Relaxed structures from a DFT study of GaMe3 adsorbed on a free monolayer of WSe2

They can include metastable forms and reference structures, such as a clean host or a free molecule. Learned potentials proposed many of the starting structures, and made any amorphous part.

A slab (C3GaH9Se32W16), relaxed in r2SCAN+rVV10 with the first atom held:
61
Lattice="13.1999 0 0 -6.5999 11.4314 0 0 0 24" pbc="T T F"
Se 1.65 0.953 5
Se 4.951 0.952 5.001
Se 8.252 0.951 5.003
Se 11.551 0.955 5
Se 0.003 3.811 5
Se 3.3 3.813 4.999
Se 6.601 3.811 5
Se 9.9 3.81 5
Se -1.647 6.67 5.001
Se 1.648 6.671 5.003
Se 4.951 6.67 5
Se 8.252 6.67 5
Se -3.296 9.529 5.003
Se 0.001 9.527 5.016
Se 3.3 9.529 5.001
Se 6.603 9.528 4.999
W 0.001 1.907 6.665
W 3.3 1.908 6.663
W 6.601 1.907 6.665
W 9.901 1.906 6.666
W -1.649 4.763 6.663
W 1.651 4.765 6.666
W 4.951 4.764 6.664
W 8.251 4.764 6.664
W -3.299 7.622 6.665
W 0.001 7.617 6.674
W 3.302 7.622 6.664
W 6.601 7.622 6.664
W -4.948 10.48 6.666
W -1.653 10.483 6.674
W 1.657 10.482 6.674
W 4.953 10.48 6.662
Se 1.652 0.955 8.33
Se 4.948 0.963 8.328
Se 8.25 0.958 8.335
Se 11.552 0.953 8.33
Se 0 3.812 8.33
Se 3.301 3.812 8.329
Se 6.601 3.812 8.329
Se 9.901 3.812 8.329
Se -1.655 6.662 8.328
Se 1.656 6.668 8.335
Se 4.952 6.669 8.329
Se 8.251 6.669 8.329
Se -3.302 9.525 8.335
Se 0.002 9.527 8.336
Se 3.311 9.525 8.327
Se 6.601 9.527 8.329
H -0.064 6.964 11.065
H 2.262 10.741 11.066
H -2.173 10.867 11.069
H 2.55 9.012 11.348
H 5.78 0.549 11.35
H -1.705 7.577 11.355
Ga 0.008 9.524 11.458
C -0.656 7.682 11.635
C 1.935 9.867 11.633
C -1.252 11.021 11.635
H -0.566 7.403 12.69
H 2.134 10.079 12.689
H -1.535 11.086 12.691

A slab (C3GaH9Se32W16), relaxed in r2SCAN+rVV10 with the first atom held:
61
Lattice="13.1999 0 0 -6.5999 11.4314 0 0 0 24" pbc="T T F"
Se 1.65 0.953 5
Se 4.947 0.954 4.989
Se 8.247 0.952 4.985
Se 11.551 0.953 4.987
Se 0 3.808 4.989
Se 3.3 3.809 4.987
Se 6.601 3.809 4.986
Se 9.9 3.812 4.985
Se -1.648 6.666 4.985
Se 1.65 6.668 4.987
Se 4.951 6.671 4.985
Se 8.249 6.668 4.985
Se -3.301 9.527 4.986
Se 0 9.526 4.986
Se 3.3 9.527 4.987
Se 6.602 9.527 4.989
W 9.898 1.906 6.648
W 4.952 4.765 6.648
W -3.299 7.619 6.647
W -0.005 1.907 6.658
W 3.304 1.909 6.659
W 6.599 1.905 6.652
W -1.649 4.762 6.652
W 1.65 4.763 6.651
W 8.25 4.763 6.651
W 0 7.621 6.651
W 3.3 7.621 6.651
W 6.6 7.622 6.652
W -4.949 10.473 6.658
W -1.65 10.479 6.651
W 1.65 10.479 6.651
W 4.95 10.479 6.651
Se 1.65 0.952 8.321
Se 4.952 0.951 8.322
Se 8.25 0.953 8.315
Se 11.54 0.952 8.312
Se 0 3.813 8.322
Se 3.304 3.82 8.312
Se 6.6 3.811 8.316
Se 9.899 3.81 8.316
Se -1.65 6.668 8.315
Se 1.65 6.669 8.316
Se 4.95 6.668 8.315
Se 8.251 6.668 8.315
Se -3.294 9.518 8.312
Se 0 9.526 8.316
Se 3.3 9.526 8.316
Se 6.598 9.525 8.322
H 3.705 2.498 11.147
H -4.631 9.819 11.147
H -0.725 1.945 11.154
H 12.378 0.175 11.264
H 2.223 3.469 11.265
H -3.048 10.616 11.269
Ga 1.65 0.944 11.451
C -0.303 1.06 11.634
C 2.73 2.576 11.632
C -4.077 10.624 11.633
H -0.521 1.141 12.706
H 2.915 2.721 12.703
H -4.047 10.391 12.704

A slab (C3GaH9Se32W16), relaxed in r2SCAN+rVV10 with the first atom held:
61
Lattice="13.1999 0 0 -6.5999 11.4314 0 0 0 24" pbc="T T F"
Se 1.65 0.953 5
Se 4.947 0.955 4.987
Se 8.248 0.953 4.983
Se 11.552 0.954 4.985
Se -0.001 3.807 4.987
Se 3.3 3.808 4.986
Se 6.601 3.81 4.984
Se 9.9 3.811 4.984
Se -1.65 6.667 4.983
Se 1.65 6.668 4.984
Se 4.951 6.669 4.983
Se 8.249 6.668 4.984
Se -3.302 9.527 4.985
Se -0.001 9.526 4.983
Se 3.3 9.527 4.983
Se 6.603 9.527 4.987
W 9.898 1.905 6.647
W 1.65 4.763 6.649
W 4.951 4.764 6.647
W 8.25 4.763 6.65
W -3.3 7.619 6.647
W 0 7.62 6.648
W 3.3 7.621 6.648
W 6.6 7.621 6.65
W -1.65 10.479 6.648
W 1.65 10.479 6.648
W 4.95 10.479 6.648
W -0.005 1.907 6.658
W 3.305 1.908 6.658
W 6.599 1.905 6.65
W -1.65 4.763 6.65
W -4.95 10.473 6.658
Se 4.954 0.949 8.318
Se 1.65 0.952 8.32
Se 8.25 0.952 8.313
Se 11.541 0.95 8.312
Se 0.001 3.816 8.318
Se 3.302 3.819 8.313
Se 6.599 3.811 8.315
Se 9.899 3.81 8.315
Se -1.65 6.668 8.313
Se 1.65 6.669 8.313
Se 4.95 6.668 8.313
Se 8.251 6.669 8.315
Se -3.294 9.52 8.312
Se 0 9.526 8.313
Se 3.299 9.526 8.313
Se 6.595 9.524 8.318
H 3.881 2.179 11.025
H -0.548 2.259 11.014
H -5.004 9.816 11.018
H 12.273 0.562 11.374
Ga 1.642 0.941 11.438
H 2.594 3.354 11.364
H -3.345 10.34 11.37
C -0.263 1.393 11.615
C 2.983 2.367 11.617
C -4.396 10.497 11.615
H -0.436 1.663 12.663
H 3.293 2.392 12.667
H -4.538 10.214 12.664

A slab (C3GaH9Se32W16), relaxed in r2SCAN+rVV10 with the first atom held:
61
Lattice="13.1999 0 0 -6.5999 11.4314 0 0 0 24" pbc="T T F"
Se 1.65 0.953 5
Se 4.95 0.952 5.002
Se 8.249 0.953 5.002
Se 11.549 0.953 5
Se 0 3.812 5
Se 3.3 3.811 4.998
Se 6.6 3.809 4.998
Se 9.9 3.811 4.998
Se -1.65 6.67 5.002
Se 1.649 6.67 5.002
Se 4.948 6.67 4.998
Se 8.251 6.67 4.998
Se -3.299 9.527 5.002
Se 0 9.527 5.005
Se 3.299 9.527 5.002
Se 6.599 9.527 4.998
W 0 1.906 6.663
W 3.3 1.907 6.665
W 6.6 1.906 6.666
W 9.899 1.908 6.665
W -1.652 4.763 6.665
W 1.652 4.763 6.664
W 4.95 4.764 6.662
W 8.249 4.764 6.662
W -3.3 7.621 6.666
W 0 7.621 6.668
W 3.3 7.621 6.666
W 6.6 7.621 6.662
W -4.952 10.478 6.664
W -1.651 10.48 6.668
W 1.65 10.48 6.668
W 4.951 10.478 6.665
Se 1.65 0.953 8.327
Se 4.949 0.955 8.332
Se 8.25 0.955 8.332
Se 11.549 0.953 8.327
Se 0 3.812 8.327
Se 3.303 3.813 8.328
Se 6.6 3.813 8.328
Se 9.896 3.813 8.329
Se -1.651 6.668 8.332
Se 1.651 6.667 8.332
Se 4.951 6.668 8.328
Se 8.248 6.668 8.328
Se -3.302 9.527 8.332
Se 0 9.527 8.332
Se 3.302 9.527 8.332
Se 6.6 9.523 8.328
H 2.548 2.301 11.222
H 10.701 2.357 11.219
H 1.677 3.849 11.22
H -1.595 3.886 11.222
H -5.719 10.917 11.223
H 5.705 10.937 11.221
Ga 0.019 1.897 11.583
C -1.669 2.897 11.677
C 1.729 2.859 11.678
C 6.597 11.368 11.679
H 1.982 3.004 12.734
H 11.28 3.044 12.734
H 6.593 11.077 12.735
